Relaxed structures from a DFT study of Pd on Hf's site in HfO2 (P21/c)

They can include metastable forms and reference structures, such as a clean host or a free molecule. Learned potentials proposed many of the starting structures, and made any amorphous part.

A periodic cell (Hf47O96Pd, charge -4), relaxed in HSE06:
144
Lattice="-4.2489 10.3633 -5.2169 4.2489 10.3633 5.2169 11.0918 -5.1816 -5.2374" pbc="T T T"
Hf 7.702 5.435 -8.945
O 6.153 6.522 -7.875
O 6.629 3.83 -7.717
O 6.648 9.011 -7.688
O 8.484 0.869 -7.035
O 3.356 6.037 -7.024
O 8.521 11.274 -7.031
O 8.431 6.006 -6.944
Hf 5.1 10.148 -6.784
Hf 5.09 4.967 -6.736
Hf 7.308 2.369 -6.309
Hf 2.193 7.567 -6.315
Hf 7.296 7.553 -6.289
O 8.98 -1.733 -6.044
O 3.925 3.441 -6.033
O 9.023 3.455 -6.034
O -1.179 8.591 -6.044
O 3.915 8.659 -6.038
O 8.982 8.668 -5.921
O 10.871 1.329 -5.411
O 0.622 6.42 -5.35
O 5.772 11.631 -5.373
O 5.74 1.262 -5.328
O 5.728 6.436 -5.31
O 10.825 6.465 -5.342
O 0.667 11.567 -5.303
O 10.857 11.629 -5.323
O 10.641 -4.05 -5.187
O 6.218 3.923 -5.106
O 1.107 9.086 -5.096
O 6.203 9.115 -5.093
O 11.149 -1.125 -5.046
O 2.929 6.947 -4.473
O 8.065 1.713 -4.431
O 8.027 6.915 -4.368
O 2.966 12.068 -4.437
O 8.064 12.092 -4.421
Hf 9.814 -2.4 -4.179
Hf 9.798 2.786 -4.169
O -2.183 12.03 -4.204
Hf -0.629 13.201 -4.221
Hf 4.659 13.167 -4.171
Hf 9.786 13.194 -4.156
Hf 4.615 2.823 -4.091
Hf -0.472 8.005 -4.131
Hf 4.631 8.001 -4.137
Hf 9.757 7.983 -4.113
Hf 12.062 0.163 -3.758
Hf 6.89 0.209 -3.696
Hf 1.72 5.412 -3.724
Hf 6.864 5.386 -3.691
Hf 12.008 5.402 -3.707
Hf 1.737 10.603 -3.691
Hf 6.88 10.586 -3.712
Hf 11.996 10.577 -3.685
Hf 6.877 15.767 -3.709
O 3.527 4.446 -3.525
O 8.573 -0.888 -3.41
O 8.598 4.308 -3.437
O -1.654 9.463 -3.389
O 3.47 9.499 -3.405
O 8.585 9.506 -3.399
O 3.476 14.661 -3.433
O 8.585 14.677 -3.411
O -1.755 14.518 -3.124
O 10.466 1.302 -2.784
O 5.323 11.706 -2.765
O 5.332 1.32 -2.73
O 10.414 6.496 -2.728
O 0.173 6.568 -2.74
O 5.334 6.561 -2.722
O 0.202 11.713 -2.694
O 10.412 11.693 -2.723
O 5.304 16.874 -2.735
O 0.609 3.979 -2.647
O 5.793 -1.339 -2.51
O 10.895 3.825 -2.518
O 5.799 3.858 -2.515
O 10.871 9.019 -2.493
O 0.682 9.066 -2.495
O 5.789 9.055 -2.49
O 0.684 14.249 -2.482
O 5.786 14.208 -2.533
O 2.557 6.236 -1.962
O 2.475 0.698 -1.84
O 7.635 0.89 -1.826
O 7.61 6.03 -1.796
O 12.714 6.046 -1.816
O 7.613 11.229 -1.811
O 2.531 11.282 -1.828
O 2.504 16.406 -1.831
Hf 4.196 -0.212 -1.546
Hf -0.852 4.912 -1.514
Hf 4.184 5.011 -1.542
Hf 9.334 4.951 -1.546
Hf -0.912 10.173 -1.525
Hf 4.226 10.163 -1.526
Hf 9.333 10.156 -1.517
Hf -0.893 15.304 -1.467
Hf 4.214 15.316 -1.543
Pd 2.62 2.7 -1.45
Hf 6.399 2.381 -1.084
Hf 11.603 2.383 -1.12
Hf 11.552 7.549 -1.088
Hf 1.329 7.581 -1.116
Hf 6.439 7.56 -1.086
Hf 1.316 12.748 -1.094
Hf 6.445 12.752 -1.109
Hf 1.324 17.91 -1.094
O 8.162 3.448 -0.829
O 13.29 3.499 -0.795
O 8.167 8.625 -0.829
O 3.031 8.71 -0.771
O 3.033 13.847 -0.791
O 2.839 4.328 -0.265
O 4.892 11.644 -0.173
O 9.965 6.423 -0.132
O 4.89 6.459 -0.115
O 5.377 14.279 0.047
O 5.397 3.898 0.078
O 10.476 3.933 0.088
O 0.233 9.146 0.109
O 5.353 9.113 0.11
O 10.454 9.112 0.102
O 0.23 14.286 0.137
O 0.301 19.432 0.11
O 2.089 6.897 0.775
O 7.185 6.888 0.796
O 12.236 6.936 0.815
O 2.056 12.072 0.778
O 7.177 12.094 0.787
O 2.09 17.225 0.789
Hf 3.78 8.004 1.1
Hf 8.9 7.98 1.075
Hf 3.814 13.168 1.114
Hf 5.98 5.368 1.505
Hf 5.984 10.604 1.544
O 2.564 9.441 1.835
O 7.747 9.476 1.75
O 2.519 14.593 1.838
O 4.309 11.579 2.34
O 4.424 6.496 2.493
O 4.923 8.994 2.713
Hf 3.427 10.241 3.715

A periodic cell (Hf47O96Pd, charge -3, net moment 1 μB), relaxed in HSE06:
144
Lattice="-4.2489 10.3633 -5.2169 4.2489 10.3633 5.2169 11.0918 -5.1816 -5.2374" pbc="T T T"
Hf 7.726 5.396 -8.932
O 6.167 6.582 -7.95
O 6.513 4.051 -7.878
O 6.67 9.059 -7.724
O 8.446 0.561 -6.961
Pd 7.555 2.444 -6.99
O 3.343 6.05 -7.029
O 8.481 6.06 -7.047
O 8.503 11.258 -7.045
Hf 5.067 10.159 -6.762
Hf 5.072 4.951 -6.73
Hf 2.188 7.557 -6.315
Hf 7.304 7.571 -6.332
O 9.098 -1.851 -6.074
O 3.869 3.449 -6.038
O 9.18 3.469 -6.04
O -1.186 8.627 -6.032
O 3.912 8.624 -6.041
O 9.031 8.663 -6.034
O 5.728 6.518 -5.368
O 10.873 11.64 -5.376
O 10.87 -3.957 -5.343
O 10.861 1.236 -5.337
O 0.631 6.437 -5.336
O 10.846 6.445 -5.34
O 0.61 11.616 -5.306
O 5.713 11.635 -5.348
O 5.522 1.123 -5.178
O 6.062 4.076 -5.055
O 1.112 9.111 -5.112
O 6.21 9.138 -5.125
O 2.929 6.911 -4.413
O 8.04 6.913 -4.441
O -2.181 12.123 -4.402
O 2.911 12.117 -4.387
O 8.023 12.078 -4.448
O 8.029 1.734 -4.176
Hf 4.707 2.785 -4.183
Hf 9.658 2.788 -4.192
Hf 4.656 7.991 -4.156
Hf 9.759 -2.373 -4.141
Hf -0.462 7.99 -4.133
Hf 9.758 8 -4.133
Hf -0.464 13.183 -4.123
Hf 4.65 13.165 -4.146
Hf 9.764 13.171 -4.139
Hf 11.979 0.226 -3.704
Hf 6.851 0.257 -3.73
Hf 1.77 5.386 -3.687
Hf 6.852 5.406 -3.726
Hf 11.98 5.374 -3.715
Hf 1.752 10.585 -3.695
Hf 6.885 10.578 -3.7
Hf 6.859 15.752 -3.703
Hf 12.006 10.588 -3.649
O -1.601 9.538 -3.454
O 8.593 -0.88 -3.434
O 3.471 4.31 -3.409
O 8.591 4.367 -3.439
O 3.481 9.515 -3.439
O 8.547 9.453 -3.412
O 8.478 14.606 -3.408
O 3.483 14.693 -3.441
O 10.255 11.578 -2.858
O 10.436 1.326 -2.72
O 5.29 1.352 -2.658
O 0.189 6.513 -2.714
O 5.3 6.52 -2.74
O 10.418 6.502 -2.736
O 0.213 11.731 -2.717
O 5.291 11.693 -2.737
O 5.287 16.878 -2.731
O 5.77 -1.349 -2.507
O 0.706 3.819 -2.507
O 5.796 3.848 -2.481
O 10.887 3.844 -2.516
O 0.69 9.03 -2.512
O 5.775 9.021 -2.51
O 10.889 8.984 -2.517
O 0.682 14.228 -2.485
O 5.756 14.2 -2.504
O 2.492 0.85 -1.787
O 2.499 6.049 -1.803
O 12.723 6.006 -1.816
O 7.608 6.055 -1.795
O 2.489 11.215 -1.793
O 7.583 11.212 -1.801
O 2.502 16.402 -1.818
O 7.553 0.791 -1.722
Hf 9.328 4.964 -1.55
Hf 4.233 -0.211 -1.525
Hf -0.89 4.934 -1.522
Hf 4.221 4.959 -1.547
Hf -0.881 10.149 -1.516
Hf 4.217 10.143 -1.539
Hf 9.381 10.206 -1.503
Hf -0.881 15.344 -1.509
Hf 4.218 15.329 -1.529
Hf 1.331 2.371 -1.077
Hf 6.432 2.365 -1.089
Hf 11.538 2.376 -1.111
Hf 11.562 7.543 -1.105
Hf 1.305 7.565 -1.073
Hf 6.461 7.57 -1.096
Hf 1.321 12.743 -1.073
Hf 6.435 12.731 -1.089
Hf 1.334 17.917 -1.089
O 8.16 3.441 -0.834
O 3.052 3.458 -0.806
O 13.269 3.462 -0.814
O 3.066 8.62 -0.828
O 8.168 8.655 -0.803
O 3.056 13.799 -0.833
O 4.889 6.439 -0.13
O 9.978 6.431 -0.129
O 4.854 11.604 -0.127
O 0.256 3.912 0.129
O 5.351 3.928 0.116
O 10.451 3.926 0.091
O 0.346 9.122 0.111
O 5.362 9.113 0.102
O 10.524 9.062 0.091
O 0.245 14.297 0.128
O 5.343 14.294 0.101
O 0.27 19.451 0.079
O 2.088 6.896 0.797
O 7.182 6.923 0.806
O 12.297 6.878 0.797
O 2.07 12.076 0.807
O 7.123 12.127 0.826
O 2.117 17.228 0.779
Hf 3.798 7.984 1.068
Hf 8.918 8.004 1.064
Hf 3.8 13.153 1.077
Hf 6.014 5.404 1.508
Hf 6.018 10.585 1.518
O 2.624 4.329 1.812
O 2.632 9.486 1.799
O 7.728 9.503 1.801
O 2.659 14.656 1.757
O 4.452 6.519 2.478
O 4.439 11.684 2.497
O 4.934 9.017 2.705
Hf 3.364 10.132 3.691

A periodic cell (Hf47O96Pd, charge -1, net moment 1 μB), relaxed in HSE06:
144
Lattice="-4.2489 10.3633 -5.2169 4.2489 10.3633 5.2169 11.0918 -5.1816 -5.2374" pbc="T T T"
Hf 7.73 5.364 -8.915
O 6.176 6.493 -7.954
O 6.637 3.759 -7.688
O 6.641 9.021 -7.728
O 8.457 0.834 -7.059
O 3.375 6.049 -7.034
O 8.48 6.043 -7.037
O 8.48 11.23 -7.045
Hf 5.077 10.15 -6.762
Hf 5.103 4.931 -6.742
Hf 2.194 7.549 -6.319
Hf 7.303 7.553 -6.32
Pd 7.394 2.507 -6.074
O 9.03 -1.747 -6.034
O 3.881 3.468 -6.021
O 9.104 3.468 -6.025
O 9.018 8.65 -6.035
O -1.2 8.651 -6.025
O 3.893 8.66 -6.031
O 5.749 1.308 -5.365
O 10.86 6.442 -5.352
O 5.731 6.483 -5.353
O 5.719 11.622 -5.353
O 10.871 11.639 -5.403
O 10.847 -3.938 -5.344
O 10.864 1.26 -5.346
O 0.626 6.438 -5.341
O 0.624 11.621 -5.343
O 1.107 9.108 -5.116
O 6.211 9.115 -5.122
O 6.133 4.037 -5.043
O 8.094 1.699 -4.426
O 2.933 6.9 -4.427
O 8.058 6.888 -4.442
O -2.19 12.069 -4.41
O 2.935 12.078 -4.431
O 8.016 12.082 -4.436
Hf 9.766 -2.385 -4.147
Hf 4.654 2.814 -4.149
Hf 9.808 2.827 -4.14
Hf -0.464 7.988 -4.136
Hf 4.65 7.988 -4.149
Hf 9.766 7.996 -4.143
Hf 9.776 13.123 -4.117
Hf -0.474 13.166 -4.136
Hf 4.654 13.167 -4.145
Hf 6.859 0.215 -3.736
Hf 11.986 0.21 -3.718
Hf 1.755 5.392 -3.693
Hf 6.872 5.425 -3.691
Hf 11.998 5.406 -3.713
Hf 1.759 10.578 -3.704
Hf 6.87 10.57 -3.702
Hf 11.977 10.616 -3.687
Hf 6.888 15.753 -3.697
O 8.585 -0.872 -3.434
O 3.465 4.306 -3.402
O 8.581 4.296 -3.416
O 8.538 9.435 -3.411
O -1.622 9.502 -3.416
O 3.47 9.495 -3.419
O 3.475 14.669 -3.42
O 8.596 14.657 -3.416
O 10.274 11.529 -2.919
O 5.305 1.329 -2.746
O 10.424 1.331 -2.742
O 0.197 6.521 -2.727
O 5.307 6.521 -2.73
O 10.418 6.497 -2.743
O 0.193 11.702 -2.728
O 5.294 11.695 -2.732
O 5.31 16.878 -2.735
O 5.789 -1.332 -2.518
O 0.673 3.849 -2.496
O 5.779 3.844 -2.478
O 10.907 3.846 -2.513
O 0.684 9.032 -2.502
O 5.77 9.029 -2.504
O 10.895 8.989 -2.516
O 0.673 14.212 -2.498
O 5.783 14.205 -2.507
O 2.503 0.879 -1.811
O 7.619 0.888 -1.849
O 12.728 6.045 -1.821
O 2.507 6.06 -1.812
O 7.624 6.063 -1.803
O 2.497 11.24 -1.812
O 7.604 11.23 -1.818
O 2.509 16.417 -1.823
Hf 9.374 10.197 -1.566
Hf 4.219 -0.215 -1.535
Hf -0.949 4.99 -1.53
Hf 4.219 4.963 -1.525
Hf 9.336 4.965 -1.536
Hf -0.88 10.165 -1.536
Hf 4.213 10.15 -1.53
Hf -0.888 15.33 -1.519
Hf 4.222 15.329 -1.534
Hf 1.31 2.378 -1.082
Hf 6.44 2.375 -1.1
Hf 11.559 2.369 -1.096
Hf 1.325 7.553 -1.092
Hf 6.455 7.576 -1.09
Hf 11.552 7.552 -1.105
Hf 6.437 12.731 -1.094
Hf 1.327 12.752 -1.082
Hf 1.333 17.918 -1.098
O 3.032 3.465 -0.797
O 8.152 3.468 -0.808
O 13.269 3.454 -0.814
O 3.044 8.645 -0.806
O 8.161 8.661 -0.806
O 3.046 13.829 -0.806
O 4.882 6.44 -0.125
O 9.989 6.44 -0.127
O 4.867 11.617 -0.117
O 0.236 3.918 0.126
O 5.345 3.922 0.114
O 10.465 3.927 0.098
O 0.269 9.115 0.118
O 5.353 9.109 0.111
O 10.472 9.12 0.089
O 0.232 14.295 0.113
O 5.351 14.29 0.108
O 0.241 19.46 0.127
O 2.076 6.895 0.798
O 7.186 6.906 0.797
O 12.295 6.896 0.793
O 2.075 12.085 0.802
O 7.179 12.078 0.792
O 2.082 17.267 0.781
Hf 3.789 7.987 1.079
Hf 8.901 7.996 1.061
Hf 3.791 13.179 1.093
Hf 6.009 5.397 1.509
Hf 6.004 10.585 1.522
O 2.61 4.305 1.808
O 2.615 9.488 1.81
O 7.719 9.491 1.803
O 2.611 14.662 1.804
O 4.448 6.513 2.472
O 4.438 11.698 2.499
O 4.92 9.03 2.723
Hf 3.35 10.132 3.71

A periodic cell (Hf47O96Pd, charge +1, net moment 1 μB), relaxed in HSE06:
144
Lattice="-4.2489 10.3633 -5.2169 4.2489 10.3633 5.2169 11.0918 -5.1816 -5.2374" pbc="T T T"
Hf 7.72 5.365 -8.906
O 6.162 6.52 -7.949
O 6.651 3.857 -7.718
O 6.672 9.036 -7.744
O 8.516 11.197 -7.129
O 8.486 0.881 -7.024
O 3.368 6.06 -7.039
O 8.473 6.055 -7.049
Hf 5.074 4.973 -6.74
Hf 5.074 10.142 -6.748
Hf 7.299 2.383 -6.302
Hf 2.192 7.564 -6.315
Hf 7.304 7.559 -6.322
O 9.038 8.65 -6.087
O 9.032 -1.728 -6.04
O 3.903 3.471 -6.015
O 9.02 3.489 -6.032
O 3.906 8.65 -6.024
O -1.22 8.672 -6.007
O 10.858 6.446 -5.378
O 5.745 11.617 -5.36
O 10.857 -3.934 -5.348
O 5.738 1.255 -5.334
O 10.848 1.263 -5.341
O 5.735 6.441 -5.335
O 0.629 6.461 -5.334
O 0.531 11.642 -5.348
O 10.874 11.618 -5.325
O 6.212 3.924 -5.1
O 6.217 9.103 -5.122
O 1.103 9.154 -5.126
O 8.069 12.044 -4.467
O -2.214 12.057 -4.451
O 2.935 12.064 -4.459
O 8.05 1.724 -4.427
O 2.94 6.898 -4.427
O 8.051 6.902 -4.449
Pd -0.522 13.005 -4.403
Hf 9.754 2.833 -4.152
Hf 9.756 -2.384 -4.147
Hf 4.643 2.804 -4.134
Hf -0.452 8.006 -4.137
Hf 4.646 7.996 -4.134
Hf 9.764 7.98 -4.138
Hf 4.656 13.169 -4.146
Hf 9.757 13.166 -4.138
Hf 6.87 0.213 -3.708
Hf 11.905 0.238 -3.74
Hf 1.763 5.402 -3.702
Hf 6.871 5.41 -3.705
Hf 11.997 5.405 -3.731
Hf 1.748 10.616 -3.687
Hf 6.87 10.571 -3.706
Hf 11.995 10.591 -3.684
Hf 6.872 15.752 -3.71
O 8.596 -0.873 -3.424
O 3.463 4.288 -3.383
O 8.584 4.318 -3.423
O -1.637 9.504 -3.408
O 3.458 9.493 -3.408
O 8.587 9.481 -3.426
O 3.479 14.659 -3.407
O 8.586 14.66 -3.416
O 10.422 1.328 -2.758
O 10.427 6.513 -2.751
O 0.203 11.844 -2.8
O 5.312 1.339 -2.722
O 0.204 6.531 -2.717
O 5.297 6.515 -2.719
O 5.298 11.696 -2.739
O 10.422 11.707 -2.723
O 5.319 16.876 -2.736
O 5.776 -1.335 -2.513
O 0.673 3.844 -2.499
O 10.895 3.835 -2.515
O 5.787 3.867 -2.473
O 5.777 9.03 -2.503
O 10.895 9.032 -2.488
O 0.666 9.062 -2.5
O 5.793 14.21 -2.512
O 0.793 14.404 -2.296
O 2.496 0.898 -1.84
O 7.617 0.874 -1.821
O 12.729 6.043 -1.832
O 2.512 6.054 -1.821
O 7.629 6.07 -1.832
O 2.475 11.246 -1.812
O 7.622 11.249 -1.837
O 2.553 16.481 -1.823
Hf 4.193 -0.229 -1.566
Hf -0.898 4.966 -1.526
Hf 4.234 4.994 -1.525
Hf 9.343 4.966 -1.54
Hf 4.202 10.148 -1.535
Hf 9.332 10.147 -1.531
Hf -0.903 10.169 -1.529
Hf 4.232 15.342 -1.532
Hf -0.816 15.343 -1.444
Hf 1.262 2.349 -1.123
Hf 11.575 2.347 -1.12
Hf 6.452 2.388 -1.097
Hf 1.326 7.56 -1.096
Hf 6.45 7.552 -1.08
Hf 11.556 7.555 -1.103
Hf 6.44 12.739 -1.099
Hf 1.321 12.797 -1.11
Hf 1.341 17.929 -1.083
O 13.272 3.44 -0.821
O 3.017 3.469 -0.792
O 8.141 3.483 -0.81
O 3.031 8.639 -0.796
O 8.151 8.654 -0.806
O 3.065 13.838 -0.795
O 4.891 6.403 -0.104
O 9.992 6.433 -0.132
O 4.872 11.619 -0.125
O 0.24 3.925 0.108
O 10.472 3.909 0.091
O 0.249 9.1 0.112
O 5.338 9.095 0.107
O 10.469 9.102 0.105
O 5.366 14.299 0.107
O 0.226 19.461 0.123
O 5.302 3.839 0.184
O 0.22 14.287 0.184
O 2.119 6.785 0.764
O 7.187 6.886 0.79
O 12.302 6.891 0.782
O 2.07 12.091 0.797
O 7.188 12.068 0.78
O 2.081 17.275 0.81
Hf 3.792 7.976 1.085
Hf 8.895 7.972 1.071
Hf 3.781 13.175 1.069
Hf 5.995 10.578 1.503
Hf 5.995 5.363 1.563
O 2.702 4.076 1.759
O 2.595 9.454 1.809
O 7.705 9.477 1.799
O 2.617 14.683 1.815
O 4.419 6.524 2.504
O 4.419 11.688 2.486
O 4.92 9.031 2.72
Hf 3.341 10.127 3.69

A periodic cell (Hf47O96Pd, charge +2, net moment 2 μB), relaxed in HSE06:
144
Lattice="-4.2489 10.3633 -5.2169 4.2489 10.3633 5.2169 11.0918 -5.1816 -5.2374" pbc="T T T"
Hf 7.722 5.373 -8.906
O 6.163 6.524 -7.946
O 6.651 3.862 -7.718
O 6.677 9.04 -7.744
O 8.501 11.199 -7.108
O 8.484 0.876 -7.025
O 3.358 6.058 -7.036
O 8.476 6.056 -7.046
Hf 5.069 4.973 -6.738
Hf 5.074 10.142 -6.748
Hf 7.29 2.38 -6.304
Hf 2.186 7.562 -6.316
Hf 7.296 7.558 -6.325
O 9.041 8.654 -6.1
O 9.041 -1.737 -6.045
O 3.903 3.467 -6.014
O 9.017 3.482 -6.035
O -1.207 8.626 -6.04
O 3.904 8.647 -6.031
O 10.86 6.421 -5.357
O 5.741 11.62 -5.355
O 10.866 -3.935 -5.341
O 5.734 1.256 -5.333
O 10.844 1.258 -5.338
O 5.736 6.442 -5.338
O 0.615 6.451 -5.337
O 0.528 11.645 -5.339
O 10.851 11.628 -5.323
O 6.211 3.925 -5.097
O 6.217 9.105 -5.127
O 1.096 9.156 -5.125
O 8.063 12.054 -4.459
O 8.046 1.729 -4.428
O 2.93 6.902 -4.429
O 8.055 6.91 -4.447
O -2.203 12.073 -4.439
O 2.931 12.067 -4.445
Pd -0.508 13.018 -4.396
Hf 9.754 -2.384 -4.146
Hf 4.642 2.803 -4.13
Hf 9.746 2.828 -4.146
Hf -0.456 8 -4.14
Hf 4.642 7.994 -4.145
Hf 9.77 7.98 -4.143
Hf 4.657 13.164 -4.143
Hf 9.751 13.176 -4.129
Hf 6.874 0.218 -3.708
Hf 11.893 0.236 -3.744
Hf 1.76 5.404 -3.704
Hf 6.872 5.41 -3.707
Hf 11.984 5.375 -3.702
Hf 1.754 10.607 -3.685
Hf 6.871 10.573 -3.71
Hf 12 10.587 -3.683
Hf 6.867 15.758 -3.705
O 8.604 -0.863 -3.427
O 3.463 4.294 -3.387
O 8.586 4.324 -3.422
O -1.626 9.518 -3.419
O 3.461 9.494 -3.412
O 8.599 9.489 -3.444
O 3.496 14.683 -3.426
O 8.582 14.67 -3.415
O 10.426 1.334 -2.754
O 0.236 11.916 -2.779
O 5.31 1.337 -2.715
O 0.201 6.536 -2.717
O 5.297 6.519 -2.73
O 10.423 6.517 -2.743
O 5.296 11.691 -2.734
O 10.424 11.71 -2.724
O 5.297 16.877 -2.728
O 5.785 -1.334 -2.519
O 0.676 3.841 -2.498
O 10.89 3.841 -2.507
O 5.784 3.868 -2.462
O 5.785 9.03 -2.511
O 10.904 9.03 -2.509
O 0.661 9.073 -2.495
O 5.788 14.205 -2.505
O 0.866 14.371 -2.303
O 2.491 0.881 -1.826
O 7.618 0.878 -1.817
O 12.726 6.03 -1.817
O 2.508 6.055 -1.823
O 7.62 6.067 -1.823
O 2.475 11.2 -1.791
O 7.622 11.241 -1.836
O 2.463 16.375 -1.801
Hf 4.193 -0.23 -1.568
Hf -0.899 4.965 -1.526
Hf 4.23 5.005 -1.537
Hf 9.334 4.974 -1.533
Hf -0.921 10.149 -1.519
Hf 4.221 10.136 -1.53
Hf 9.34 10.154 -1.541
Hf 4.237 15.323 -1.527
Hf -0.88 15.392 -1.424
Hf 1.27 2.349 -1.115
Hf 6.455 2.383 -1.093
Hf 11.558 2.369 -1.103
Hf 1.323 7.561 -1.093
Hf 6.459 7.575 -1.103
Hf 11.56 7.555 -1.104
Hf 6.444 12.732 -1.097
Hf 1.326 17.932 -1.077
Hf 1.358 12.7 -1.035
O 13.273 3.44 -0.816
O 3.029 3.469 -0.788
O 8.14 3.481 -0.808
O 3.036 8.627 -0.794
O 8.167 8.655 -0.817
O 3.055 13.814 -0.794
O 4.912 6.419 -0.125
O 9.99 6.438 -0.126
O 4.871 11.614 -0.12
O 0.249 3.926 0.111
O 10.47 3.911 0.095
O 0.246 9.084 0.12
O 5.344 9.095 0.103
O 10.484 9.11 0.094
O 0.238 14.297 0.14
O 5.356 14.294 0.105
O 0.233 19.459 0.12
O 5.31 3.854 0.22
O 2.12 6.773 0.767
O 7.2 6.922 0.794
O 12.296 6.9 0.789
O 2.081 12.063 0.824
O 7.182 12.073 0.789
O 2.069 17.282 0.811
Hf 3.787 7.97 1.08
Hf 8.926 7.994 1.067
Hf 3.798 13.17 1.085
Hf 6.052 5.423 1.487
Hf 6 10.574 1.504
O 2.764 4.093 1.794
O 2.592 9.44 1.818
O 7.718 9.488 1.79
O 2.621 14.681 1.809
O 4.413 6.48 2.485
O 4.424 11.682 2.494
O 4.918 9.01 2.715
Hf 3.345 10.125 3.694

A periodic cell (Hf47O96Pd, charge +1, net moment 1 μB), relaxed in HSE06:
144
Lattice="-4.2489 10.3633 -5.2169 4.2489 10.3633 5.2169 11.0918 -5.1816 -5.2374" pbc="T T T"
Hf 7.724 5.379 -8.912
O 6.159 6.512 -7.951
O 6.654 3.852 -7.723
O 6.666 9.022 -7.74
O 8.509 11.198 -7.087
O 8.48 0.873 -7.041
O 8.467 6.046 -7.038
O 3.362 6.054 -7.038
Hf 5.09 10.146 -6.764
Hf 5.076 4.968 -6.746
Hf 7.3 2.374 -6.311
Hf 2.191 7.563 -6.317
Hf 7.297 7.554 -6.317
O 9.035 -1.73 -6.043
O 3.903 3.469 -6.013
O 9.028 3.465 -6.038
O -1.211 8.625 -6.042
O 3.909 8.646 -6.036
O 9.012 8.644 -6.017
O 10.87 1.238 -5.351
O 5.739 11.621 -5.359
O 10.849 11.602 -5.353
O 10.859 -3.941 -5.344
O 5.737 1.259 -5.335
O 0.619 6.45 -5.342
O 5.735 6.437 -5.34
O 10.856 6.412 -5.347
O 0.531 11.641 -5.332
O 6.214 3.919 -5.099
O 1.096 9.148 -5.121
O 6.216 9.107 -5.124
O 8.058 12.054 -4.459
O 8.058 1.712 -4.437
O 2.931 6.902 -4.428
O 8.048 6.891 -4.429
O -2.221 12.098 -4.422
O 2.928 12.073 -4.438
Hf 9.76 -2.379 -4.142
Hf 4.642 2.806 -4.129
Hf 9.775 2.789 -4.144
Hf -0.464 7.999 -4.147
Hf 4.64 7.999 -4.147
Hf 9.758 7.983 -4.137
Hf 4.653 13.17 -4.148
Hf 9.758 13.16 -4.148
Hf 6.873 0.22 -3.704
Hf 12.034 0.167 -3.747
Hf 1.759 5.406 -3.701
Hf 6.876 5.395 -3.703
Hf 11.98 5.376 -3.702
Hf 1.735 10.619 -3.686
Hf 6.871 10.576 -3.711
Hf 11.989 10.58 -3.712
Hf 6.872 15.754 -3.709
O 8.591 -0.874 -3.426
O 3.464 4.298 -3.384
O 8.591 4.297 -3.421
O -1.628 9.52 -3.423
O 3.458 9.503 -3.423
O 8.585 9.483 -3.418
O 3.501 14.693 -3.434
O 8.586 14.659 -3.422
O 10.46 1.307 -2.76
O 0.223 11.919 -2.758
O 5.307 1.338 -2.716
O 0.201 6.54 -2.727
O 5.3 6.518 -2.732
O 10.421 6.508 -2.735
O 5.3 11.694 -2.738
O 10.422 11.701 -2.735
O 5.305 16.879 -2.73
O 5.783 -1.333 -2.514
O 0.674 3.847 -2.499
O 10.897 3.831 -2.511
O 5.779 3.862 -2.462
O 5.782 9.031 -2.514
O 10.902 9.027 -2.513
O 0.656 9.08 -2.496
O 5.791 14.205 -2.507
O 0.892 14.357 -2.324
O 2.489 0.879 -1.818
O 7.621 0.883 -1.82
O 12.724 6.033 -1.816
O 2.503 6.053 -1.813
O 7.619 6.056 -1.817
O 2.476 11.202 -1.795
O 7.621 11.244 -1.83
O 2.478 16.38 -1.805
Hf 4.192 -0.228 -1.553
Hf -0.9 4.97 -1.525
Hf 4.227 5.003 -1.524
Hf 9.334 4.963 -1.537
Hf -0.923 10.149 -1.515
Hf 4.219 10.14 -1.537
Hf 9.34 10.153 -1.539
Hf -0.914 15.307 -1.509
Hf 4.234 15.325 -1.533
Hf 1.269 2.352 -1.108
Hf 6.439 2.378 -1.084
Hf 11.558 2.354 -1.118
Hf 1.323 7.568 -1.09
Hf 6.458 7.575 -1.108
Hf 11.558 7.553 -1.103
Hf 6.443 12.735 -1.096
Hf 1.308 17.914 -1.09
Hf 1.351 12.697 -1.035
O 13.273 3.436 -0.829
O 3.019 3.473 -0.795
O 8.134 3.476 -0.806
O 3.048 8.634 -0.81
O 8.168 8.654 -0.815
O 3.06 13.809 -0.802
O 4.908 6.434 -0.133
O 9.99 6.436 -0.125
O 4.872 11.617 -0.122
O 0.247 3.907 0.105
O 10.469 3.912 0.09
O 0.244 9.085 0.119
O 5.354 9.104 0.099
O 10.481 9.11 0.096
O 0.24 14.273 0.121
O 5.358 14.296 0.106
O 0.232 19.456 0.116
O 5.304 3.873 0.207
Pd 3.712 2.702 0.834
O 2.095 6.864 0.779
O 7.199 6.925 0.79
O 12.299 6.897 0.787
O 2.081 12.063 0.824
O 7.181 12.079 0.793
O 2.065 17.276 0.803
Hf 3.79 7.984 1.079
Hf 8.922 7.994 1.07
Hf 3.796 13.174 1.083
Hf 6.036 5.431 1.482
Hf 6.001 10.575 1.508
O 2.758 4.211 1.789
O 2.604 9.467 1.811
O 7.721 9.494 1.79
O 2.618 14.681 1.798
O 4.451 6.518 2.477
O 4.425 11.692 2.494
O 4.92 9.03 2.717
Hf 3.345 10.127 3.694
